Relaxed point defects in BaInAlTe4 (P4/nbm)

Each is one defect in a periodic cell, named by the atoms that it adds and removes. Nearby atoms may have rearranged, and its site needn't be the most stable one. Unless it was free, the lattice is the bulk crystal's, which may come from another functional.

One Te vacancy (Al8Ba8In8Te31, charge +2), relaxed in r2SCAN+rVV10:
55
Lattice="0 0 -13.82 8.5038 8.5038 -6.91 8.5038 -8.5038 -6.91" pbc="T T T"
Te 14.257 1.502 -22.571
Te 11.315 -1.443 -22.539
In 8.54 4.289 -20.73
In 12.746 -0.014 -20.635
Te 6.867 -5.888 -18.99
Te 14.246 -1.512 -18.859
Te 11.245 1.482 -18.855
Te 7.04 2.798 -18.892
Te 10.019 5.771 -18.867
Al 4.327 -0.036 -17.314
Al 12.772 0.01 -17.26
Al 8.526 4.277 -17.277
Al 7.614 -5.142 -16.622
Te 9.924 -5.803 -15.674
Te 6.949 -2.834 -15.67
Te 2.831 -1.498 -15.692
Te 11.269 -1.489 -15.701
Te 5.819 1.448 -15.704
Te 14.272 1.513 -15.659
Te 9.998 2.772 -15.679
Te 7.081 5.804 -15.67
Ba 4.418 4.222 -13.954
Ba 12.662 4.318 -13.882
In 8.573 -4.184 -13.782
In 4.271 0.031 -13.843
Ba 8.52 0.029 -13.812
In 12.761 0.003 -13.838
In 8.544 4.286 -13.821
Ba 4.239 -4.208 -13.721
Te 7.065 -5.69 -11.953
Te 10.067 -2.691 -11.981
Te 14.266 -1.474 -11.983
Te 5.75 -1.426 -11.956
Te 11.286 1.509 -11.981
Te 2.763 1.576 -12.042
Te 7.053 2.785 -11.982
Te 10.025 5.765 -11.958
Al 8.576 -4.181 -10.414
Al 12.764 0.005 -10.417
Al 4.22 0.072 -10.405
Al 8.529 4.275 -10.367
Te 10.071 -5.697 -8.781
Te 7.063 -2.692 -8.773
Te 2.757 -1.423 -8.783
Te 5.703 1.567 -8.795
Te 10.057 2.828 -8.763
Te 7.026 5.745 -8.765
In 8.182 -4.584 -7.155
Ba 8.482 0.168 -7.041
Ba 8.573 8.407 -6.971
In 4.287 0.017 -6.935
Ba 4.282 4.266 -6.901
Ba 0.047 -0.015 -6.814
Te 5.829 -1.493 -5.134
Te 2.831 1.496 -5.047

One Ba vacancy (Al8Ba7In8Te32, charge -2), relaxed in r2SCAN+rVV10:
55
Lattice="0 0 -13.82 8.5038 8.5038 -6.91 8.5038 -8.5038 -6.91" pbc="T T T"
Te 11.249 -1.493 -22.575
Te 14.226 1.471 -22.581
In 12.738 -0.003 -20.738
Ba 12.736 4.266 -20.736
Te 7.004 -5.764 -18.872
Te 9.968 -2.778 -18.907
Te 14.226 -1.473 -18.889
Te 11.25 1.493 -18.904
Te 7.042 2.773 -18.91
Te 10.011 5.759 -18.87
Al 8.454 -4.249 -17.305
Al 4.262 -0.055 -17.258
Al 12.754 0.052 -17.259
Al 8.556 4.245 -17.306
Te 9.976 -5.721 -15.672
Te 7.017 -2.74 -15.66
Te 2.743 -1.506 -15.694
Te 11.285 -1.464 -15.657
Te 5.727 1.465 -15.655
Te 14.269 1.502 -15.693
Te 9.999 2.741 -15.663
Te 7.036 5.716 -15.672
In 8.507 -4.232 -13.826
In 4.134 -0.003 -13.827
Ba 8.513 -0.008 -13.828
In 12.878 -0.001 -13.827
Ba 4.235 4.226 -13.823
In 8.509 4.229 -13.826
Ba 12.774 4.231 -13.827
Te 7.037 -5.721 -11.98
Te 9.999 -2.74 -11.993
Te 5.728 -1.465 -11.996
Te 14.271 -1.506 -11.965
Te 2.746 1.503 -11.963
Te 11.287 1.464 -11.995
Te 7.01 2.743 -11.993
Te 9.98 5.715 -11.976
Al 12.759 -0.054 -10.396
Al 4.258 0.051 -10.395
Al 8.559 -4.247 -10.349
Al 8.453 4.246 -10.347
Te 10.01 -5.764 -8.785
Te 2.789 -1.474 -8.763
Te 5.768 1.489 -8.75
Te 7.005 5.764 -8.781
Te 7.043 -2.778 -8.746
Te 9.973 2.779 -8.748
In 8.508 -4.373 -6.917
Ba 0.006 -0.001 -6.915
In 4.274 0.001 -6.917
Ba 8.503 -0.004 -6.919
Ba 4.271 4.269 -6.916
In 8.507 4.37 -6.916
Te 5.768 -1.491 -5.086
Te 2.792 1.472 -5.066

One Al vacancy (Al7Ba8In8Te32, charge -3), loosely relaxed in r2SCAN+rVV10:
55
Lattice="0 0 -13.82 8.5038 8.5038 -6.91 8.5038 -8.5038 -6.91" pbc="T T T"
Te 11.307 -1.445 -22.687
Te 14.281 1.526 -22.638
In 12.776 0.022 -20.814
Ba 12.669 -4.204 -20.725
Ba 8.555 -0.086 -20.726
In 8.502 -4.256 -20.489
Te 6.888 -5.866 -19.001
Te 10.112 -2.645 -18.996
Te 14.271 -1.472 -18.958
Te 11.29 1.512 -18.945
Te 7.03 2.748 -18.887
Te 9.979 5.746 -18.88
Al 12.719 -0.045 -17.351
Al 8.497 4.251 -17.276
Al 4.297 -0.043 -17.198
Te 14.196 1.449 -15.771
Te 11.224 -1.523 -15.73
Te 9.977 2.753 -15.672
Te 7.03 5.753 -15.663
Te 10.112 -5.863 -15.555
Te 2.736 -1.468 -15.603
Te 5.717 1.518 -15.595
Te 6.891 -2.639 -15.548
In 8.502 -4.251 -14.061
In 12.732 -0.025 -13.903
Ba 8.55 -8.421 -13.824
Ba 12.672 -4.295 -13.823
Ba 4.338 -4.198 -13.826
Ba 8.444 -0.099 -13.825
In 8.503 4.25 -13.821
In 4.227 0.021 -13.737
Te 7.047 -5.711 -12.023
Te 9.957 -2.799 -12.016
Te 14.219 -1.523 -12.043
Te 11.243 1.467 -12.037
Te 7.001 2.778 -11.973
Te 9.999 5.727 -11.973
Te 5.7 -1.445 -11.869
Te 2.724 1.525 -11.909
Al 8.499 -4.255 -10.364
Al 12.801 0.039 -10.442
Al 8.502 4.25 -10.364
Al 4.212 0.04 -10.291
Te 10 2.774 -8.758
Te 7.002 5.724 -8.757
Te 9.959 -5.709 -8.713
Te 7.046 -2.798 -8.706
Te 2.785 -1.516 -8.692
Te 5.77 1.462 -8.69
Ba 8.447 -8.415 -6.905
Ba 4.344 -4.314 -6.904
In 8.503 4.251 -6.911
In 4.274 -0.024 -6.826
Te 5.775 -1.532 -5.002
Te 2.803 1.439 -4.952

One In vacancy (Al8Ba8In7Te32, charge -3), relaxed in r2SCAN+rVV10:
55
Lattice="0 0 -13.82 8.5038 8.5038 -6.91 8.5038 -8.5038 -6.91" pbc="T T T"
Te 11.311 -1.444 -22.627
Te 14.287 1.536 -22.646
In 12.81 0.058 -20.778
Ba 12.546 -4.247 -20.731
Ba 8.508 -0.201 -20.73
Te 6.987 -5.768 -18.881
Te 10.026 -2.73 -18.873
Te 14.242 -1.5 -18.922
Te 11.253 1.488 -18.919
Te 7.025 2.754 -18.895
Te 9.983 5.752 -18.89
Al 8.503 -4.249 -17.478
Al 12.722 -0.032 -17.327
Al 8.501 4.254 -17.277
Al 4.218 0.037 -17.228
Te 9.974 -5.718 -15.691
Te 7.039 -2.778 -15.685
Te 11.223 -1.53 -15.739
Te 14.205 1.446 -15.715
Te 10.003 2.777 -15.662
Te 7.007 5.735 -15.659
Te 2.752 -1.488 -15.637
Te 5.741 1.5 -15.634
In 12.699 -0.053 -13.868
Ba 8.506 -8.449 -13.825
Ba 4.302 -4.253 -13.825
In 8.507 -4.25 -13.823
Ba 12.697 -4.253 -13.821
In 4.306 -0.055 -13.777
Ba 8.505 -0.058 -13.821
In 8.505 4.254 -13.821
Te 7.036 -5.718 -11.956
Te 9.973 -2.78 -11.957
Te 14.259 -1.483 -12.011
Te 11.27 1.505 -12.008
Te 7.005 2.774 -11.984
Te 10.001 5.733 -11.98
Te 5.786 -1.528 -11.909
Te 2.81 1.448 -11.926
Al 12.793 0.038 -10.417
Al 8.503 4.253 -10.366
Al 4.29 -0.035 -10.316
Al 8.507 -4.25 -10.169
Te 10.026 -5.773 -8.773
Te 6.987 -2.733 -8.766
Te 9.985 2.757 -8.751
Te 7.026 5.753 -8.75
Te 2.767 -1.503 -8.725
Te 5.754 1.488 -8.722
Ba 8.501 -8.293 -6.913
Ba 4.453 -4.25 -6.912
In 4.194 0.058 -6.866
In 8.505 4.254 -6.911
Te 5.7 -1.442 -5.02
Te 2.723 1.539 -4.995

One interstitial Te atom (Al8Ba8In8Te33, charge -2), loosely relaxed in r2SCAN+rVV10:
57
Lattice="0 0 -13.82 8.5038 8.5038 -6.91 8.5038 -8.5038 -6.91" pbc="T T T"
Te 11.259 -1.503 -22.588
Te 14.154 1.525 -22.531
In 8.554 4.151 -20.763
Ba 8.515 0.002 -20.733
In 12.668 0.038 -20.702
Ba 12.742 4.247 -20.734
Te 6.981 -5.643 -18.935
Te 10.007 -2.751 -18.877
Te 14.228 -1.465 -18.904
Te 7.007 2.74 -18.884
Te 10.02 5.653 -18.929
Te 11.209 1.516 -18.814
Al 8.502 -4.248 -17.276
Al 4.278 0 -17.279
Al 12.74 -0.001 -17.28
Al 8.502 4.242 -17.279
Te 7.007 -2.743 -15.673
Te 2.795 -1.469 -15.656
Te 11.209 -1.52 -15.747
Te 5.808 1.516 -15.741
Te 14.225 1.462 -15.654
Te 10.01 2.748 -15.681
Te 10.011 -5.666 -15.624
Te 6.985 5.642 -15.621
In 4.347 0.04 -13.853
In 12.667 -0.044 -13.854
In 8.554 -4.154 -13.793
Ba 12.75 -4.246 -13.825
Ba 8.505 0 -13.825
Ba 4.262 4.241 -13.826
In 8.473 4.158 -13.792
Ba 0.003 0.001 -13.701
Te 7.048 -5.718 -11.997
Te 5.763 -1.5 -11.974
Te 14.164 -1.515 -12.018
Te 2.859 1.519 -12.018
Te 11.258 1.501 -11.97
Te 9.969 5.719 -11.989
Te 10.029 -2.697 -11.897
Te 6.989 2.701 -11.907
Al 8.506 -4.229 -10.37
Te 0.024 -0.009 -10.373
Al 4.265 -0.001 -10.368
Al 12.757 0.003 -10.367
Al 8.505 4.228 -10.366
Te 9.972 -5.718 -8.751
Te 6.989 -2.703 -8.829
Te 5.761 1.502 -8.765
Te 10.026 2.694 -8.838
Te 2.854 -1.516 -8.716
Te 7.044 5.714 -8.737
Ba 0.009 0.001 -7.04
Ba 4.258 -4.243 -6.916
In 8.472 -4.163 -6.945
In 4.35 -0.042 -6.885
Te 2.789 1.462 -5.083
Te 5.807 -1.52 -4.996

One interstitial Al atom (Al9Ba8In8Te32, charge +3), relaxed in r2SCAN+rVV10:
57
Lattice="0 0 -13.82 8.5038 8.5038 -6.91 8.5038 -8.5038 -6.91" pbc="T T T"
Te 11.172 -1.462 -22.624
Te 14.213 1.46 -22.552
Ba 12.762 -4.145 -20.903
Ba 12.726 4.209 -20.792
Ba 8.536 -0.03 -20.652
In 12.651 0.021 -20.743
Ba 16.869 -0.029 -20.349
Te 7.053 -5.925 -18.936
Te 10.004 -2.884 -18.864
Te 14.073 -1.517 -18.866
Te 11.181 1.539 -18.889
Te 7.028 2.861 -18.83
Te 9.846 6.054 -18.79
Al 8.454 -4.372 -17.354
Al 12.608 0.003 -17.279
Al 8.458 4.358 -17.203
Te 9.829 -6.086 -15.769
Te 7.032 -2.873 -15.723
Te 2.747 -1.528 -15.695
Te 11.184 -1.534 -15.667
Te 5.712 1.485 -15.659
Te 14.078 1.522 -15.695
Te 10 2.875 -15.688
Te 7.064 5.932 -15.629
Ba 16.869 0.032 -14.198
In 4.337 -0.173 -13.884
Ba 8.527 0.02 -13.9
In 8.367 -4.389 -13.809
Ba 12.718 -4.203 -13.773
In 12.655 -0.014 -13.816
In 8.497 4.311 -13.819
Ba 12.758 4.157 -13.655
Te 9.934 -2.854 -12.065
Te 5.886 -1.586 -12.039
Te 14.217 -1.454 -12.008
Te 6.965 2.798 -12.027
Te 6.893 -5.753 -11.888
Te 2.989 1.451 -11.938
Te 11.177 1.467 -11.933
Te 10.007 5.732 -11.934
Al 8.458 -4.243 -10.356
Al 1.477 -0.042 -10.365
Al 4.691 -0.003 -10.368
Al 12.719 0 -10.369
Al 8.456 4.252 -10.385
Te 10.003 -5.728 -8.805
Te 3.017 -1.478 -8.787
Te 6.895 5.761 -8.848
Te 6.974 -2.784 -8.711
Te 5.884 1.587 -8.702
Te 9.932 2.855 -8.681
In 8.495 -4.304 -6.919
In 8.353 4.371 -6.936
In 4.348 0.173 -6.846
Te 5.719 -1.484 -5.069
Te 2.749 1.529 -5.045
Al 4.227 0.001 -3.458

One interstitial In atom (Al8Ba8In9Te32, charge +3), relaxed in r2SCAN+rVV10:
57
Lattice="0 0 -13.82 8.5038 8.5038 -6.91 8.5038 -8.5038 -6.91" pbc="T T T"
Te 11.272 -1.498 -22.608
Te 14.33 1.419 -22.58
In 8.556 -4.269 -20.735
Ba 12.747 -4.243 -20.743
Ba 8.513 -0.001 -20.734
In 12.771 -0.048 -20.731
Te 7.089 -5.823 -18.881
Te 10.004 -2.766 -18.862
Te 11.275 1.494 -18.919
Te 7.008 2.76 -18.867
Te 9.932 5.811 -18.882
Te 14.204 -1.531 -18.843
Al 8.504 -4.231 -17.277
Al 4.297 0 -17.279
Al 12.715 -0.001 -17.279
Al 8.505 4.226 -17.28
Te 9.933 -5.812 -15.674
Te 7.01 -2.762 -15.69
Te 2.803 -1.532 -15.721
Te 14.205 1.529 -15.716
Te 10.006 2.763 -15.694
Te 7.092 5.821 -15.678
Te 11.277 -1.496 -15.638
Te 5.734 1.494 -15.635
Ba 4.258 -4.256 -13.831
In 8.456 -4.267 -13.817
In 4.239 -0.056 -13.829
Ba 8.506 0.005 -13.823
In 12.773 0.047 -13.826
Ba 12.753 4.241 -13.816
In 8.558 4.267 -13.823
Ba 8.502 8.503 -13.429
Te 10 -2.773 -12.005
Te 5.747 -1.502 -11.958
Te 14.331 -1.42 -11.975
Te 2.697 1.421 -11.966
Te 11.271 1.494 -11.952
Te 7.013 2.767 -12.016
Te 6.974 -5.702 -11.931
Te 10.036 5.699 -11.929
Al 8.501 -4.209 -10.367
In 0.064 -0.008 -10.367
Al 4.29 -0.002 -10.368
Al 12.747 0.001 -10.368
Al 8.501 4.209 -10.37
Te 10.036 -5.7 -8.81
Te 2.698 -1.425 -8.768
Te 5.745 1.502 -8.78
Te 6.973 5.7 -8.805
Te 7.008 -2.772 -8.722
Te 9.996 2.769 -8.731
Ba 8.503 8.501 -7.31
In 4.24 0.054 -6.908
Ba 4.255 4.247 -6.903
In 8.455 4.265 -6.92
Te 5.736 -1.494 -5.101
Te 2.807 1.535 -5.018

One interstitial In atom (Al8Ba8In9Te32, charge +1), relaxed in r2SCAN+rVV10:
57
Lattice="0 0 -13.82 8.5038 8.5038 -6.91 8.5038 -8.5038 -6.91" pbc="T T T"
Te 11.281 -1.5 -22.592
Te 14.265 1.474 -22.56
In 8.535 -4.247 -20.74
In 12.753 -0.026 -20.728
Ba 12.754 4.245 -20.737
Te 7.033 -5.756 -18.905
Te 10.005 -2.771 -18.874
Te 14.218 -1.515 -18.867
Te 11.266 1.488 -18.9
Te 7.012 2.767 -18.877
Te 9.984 5.752 -18.904
Al 8.507 -4.248 -17.277
Al 4.283 -0.001 -17.279
Al 12.732 -0.002 -17.279
Al 8.507 4.245 -17.277
Te 9.985 -5.756 -15.651
Te 7.01 -2.769 -15.679
Te 2.795 -1.516 -15.697
Te 11.268 -1.491 -15.656
Te 5.747 1.487 -15.654
Te 14.219 1.511 -15.694
Te 10.005 2.768 -15.682
Te 7.031 5.752 -15.65
In 8.479 -4.248 -13.816
Ba 12.754 -4.246 -13.822
In 4.259 -0.031 -13.832
Ba 8.512 -0.004 -13.824
In 12.753 0.025 -13.83
In 8.536 4.245 -13.816
Ba 4.26 4.25 -13.827
Te 6.99 -5.712 -11.955
Te 9.993 -2.759 -11.991
Te 5.738 -1.5 -11.971
Te 14.264 -1.477 -11.996
Te 2.756 1.475 -11.993
Te 11.278 1.496 -11.964
Te 7.013 2.761 -11.995
Te 10.022 5.709 -11.952
Al 8.505 -4.226 -10.369
In 0.033 -0.007 -10.368
Al 4.266 -0.002 -10.369
Al 12.759 0 -10.368
Al 8.504 4.224 -10.37
Te 10.02 -5.711 -8.786
Te 5.738 1.498 -8.77
Te 6.992 5.711 -8.783
Te 7.019 -2.759 -8.744
Te 2.757 -1.477 -8.742
Te 9.996 2.762 -8.747
Ba 4.254 -4.25 -6.91
In 4.261 0.03 -6.905
Ba 8.508 -0.003 -6.913
In 8.479 4.246 -6.92
Ba 0.005 -0.001 -6.662
Te 5.748 -1.489 -5.084
Te 2.794 1.513 -5.041
Ba 0.005 0.001 -0.255

Ba in place of one In atom (Al8Ba9In7Te32, charge -1), relaxed in r2SCAN+rVV10:
56
Lattice="0 0 -13.82 8.5038 8.5038 -6.91 8.5038 -8.5038 -6.91" pbc="T T T"
Al 12.754 0 -24.132
Te 11.239 -1.51 -22.539
Te 14.193 1.444 -22.447
Ba 8.507 -8.497 -20.729
Ba 12.748 -4.251 -20.732
In 12.71 -0.038 -20.645
Te 7.015 2.768 -18.892
Te 9.989 5.738 -18.889
Te 14.249 -1.501 -18.824
Te 11.25 1.497 -18.817
Te 10.136 -2.619 -18.556
Te 6.867 -5.887 -18.55
Al 8.499 4.254 -17.276
Al 8.504 -4.253 -17.237
Al 12.76 0.005 -17.225
Te 2.748 -1.494 -15.736
Te 5.746 1.506 -15.73
Te 9.984 2.766 -15.663
Te 7.015 5.742 -15.662
Te 10.007 -5.753 -15.634
Te 7.002 -2.752 -15.631
Te 14.265 1.52 -15.627
Te 11.317 -1.439 -15.544
In 4.207 0.043 -13.908
Ba 8.504 -8.499 -13.82
Ba 4.256 -4.249 -13.82
In 8.508 -4.25 -13.822
Ba 8.502 0.006 -13.822
In 8.499 4.254 -13.821
In 12.792 0.044 -13.737
Te 5.687 -1.442 -12.105
Te 7.004 -5.75 -12.013
Te 10.009 -2.746 -12.009
Te 2.737 1.514 -12.014
Te 7.015 2.766 -11.982
Te 9.984 5.74 -11.979
Te 14.254 -1.494 -11.913
Te 11.258 1.503 -11.906
Al 8.505 -4.247 -10.407
Al 4.251 0.004 -10.42
Al 8.499 4.253 -10.366
Te 10.138 -5.88 -9.088
Te 6.869 -2.613 -9.093
Te 2.756 -1.501 -8.826
Te 5.751 1.499 -8.819
Te 9.988 2.768 -8.754
Te 7.012 5.738 -8.75
In 4.289 -0.041 -6.997
Ba 8.493 -4.251 -6.912
Ba 4.252 -4.25 -6.912
Ba 8.506 0.001 -6.911
Ba 4.254 4.256 -6.913
In 8.503 4.254 -6.912
Te 2.809 1.438 -5.19
Te 5.762 -1.516 -5.106
Al 4.255 -0.001 -3.508

Al in place of one Ba atom (Al9Ba7In8Te32, charge +1), relaxed in r2SCAN+rVV10:
56
Lattice="0 0 -13.82 8.5038 8.5038 -6.91 8.5038 -8.5038 -6.91" pbc="T T T"
Al 12.696 0.199 -24.135
Te 11.301 -1.395 -22.58
Te 14.284 1.57 -22.585
Ba 12.705 -4.289 -20.735
Ba 8.553 -0.051 -20.654
In 12.836 0.048 -20.71
Te 9.46 6.24 -19.236
Te 7.035 -5.807 -18.896
Te 9.993 -2.807 -18.917
Te 14.334 -1.539 -18.948
Te 6.996 2.75 -18.798
Te 11.486 1.522 -18.74
Al 8.455 -4.259 -17.321
Al 8.366 4.497 -17.334
Al 12.963 -0.125 -17.226
Al 4.258 -0.05 -17.238
Te 11.229 -1.51 -15.762
Te 10.015 3.01 -15.826
Te 9.956 -5.728 -15.694
Te 7.022 -2.738 -15.682
Te 2.715 -1.475 -15.667
Te 5.709 1.488 -15.639
Te 6.953 5.853 -15.6
Te 14.695 0.981 -15.321
Ba 8.437 0.052 -13.898
In 8.496 -4.225 -13.826
Ba 4.302 -4.144 -13.822
Al 15.826 -1.143 -13.82
In 12.503 -0.059 -13.807
In 4.125 0.027 -13.796
In 8.546 4.347 -13.848
Te 9.982 -2.688 -12.014
Te 5.732 -1.444 -11.987
Te 11.232 1.604 -12.012
Te 7.102 2.815 -11.978
Te 10.065 5.796 -11.972
Te 7.037 -5.703 -11.946
Te 13.983 -1.627 -11.948
Te 2.749 1.528 -11.922
Al 8.581 -4.227 -10.357
Al 4.286 0.079 -10.376
Al 8.689 4.216 -10.42
Te 10.033 -5.769 -8.818
Te 2.801 -1.459 -8.789
Te 6.862 5.513 -8.79
Te 7.063 -2.777 -8.745
Te 5.825 1.483 -8.72
Te 10.09 2.754 -8.717
In 8.534 -4.39 -6.943
Ba 4.357 -4.211 -6.913
In 4.287 -0.007 -6.913
Ba 0.074 0.069 -6.909
In 8.436 4.043 -6.927
Ba 4.11 4.111 -6.917
Te 5.777 -1.484 -5.057
Te 2.786 1.45 -5.045

In in place of one Ba atom (Al8Ba7In9Te32, charge +1), relaxed in r2SCAN+rVV10:
56
Lattice="0 0 -13.82 8.5038 8.5038 -6.91 8.5038 -8.5038 -6.91" pbc="T T T"
Te 11.255 -1.551 -22.553
Te 14.183 1.482 -22.59
In 12.744 -0.023 -20.737
In 8.613 4.317 -20.684
Ba 12.746 4.239 -20.64
Te 6.977 -5.801 -18.853
Te 9.933 -2.783 -18.909
Te 14.299 -1.507 -18.925
Te 7.073 2.786 -18.911
Te 11.273 1.426 -18.835
Te 10.032 5.802 -18.848
Al 8.413 -4.25 -17.287
Al 12.763 -0.115 -17.305
Al 8.592 4.251 -17.286
Te 9.985 -5.677 -15.683
Te 11.292 -1.541 -15.657
Te 2.661 -1.364 -15.68
Te 14.347 1.365 -15.68
Te 5.716 1.541 -15.651
Te 7.023 5.679 -15.679
Te 6.952 -2.75 -15.64
Te 10.056 2.75 -15.644
In 8.483 -4.24 -13.826
In 12.817 -0.108 -13.775
Ba 8.507 0.001 -13.837
In 4.188 0.108 -13.773
In 8.529 4.24 -13.827
Ba 12.742 -4.243 -13.731
Ba 4.262 4.245 -13.728
Te 6.997 -5.794 -12.016
Te 5.717 -1.432 -12.001
Te 11.289 1.429 -11.999
Te 10.01 5.793 -12.011
Te 9.931 -2.769 -11.924
Te 14.307 -1.527 -11.943
Te 2.703 1.527 -11.937
Te 7.076 2.77 -11.928
Al 8.385 -4.256 -10.395
Al 12.757 -0.09 -10.377
Al 4.255 0.09 -10.375
Al 8.616 4.257 -10.394
Te 9.868 -5.841 -8.773
Te 2.827 -1.481 -8.771
Te 7.139 5.845 -8.768
Te 6.962 -2.789 -8.742
Te 5.755 1.553 -8.731
Te 10.044 2.791 -8.745
Ba 0.003 0 -7.126
In 8.398 -4.313 -6.864
In 4.263 0.024 -6.916
Ba 8.507 0.002 -6.926
Ba 4.258 -4.24 -6.82
Te 2.71 1.506 -5.102
Te 5.734 -1.426 -5.016
Al 4.248 0.117 -3.484
In 0.001 0.002 -1.793
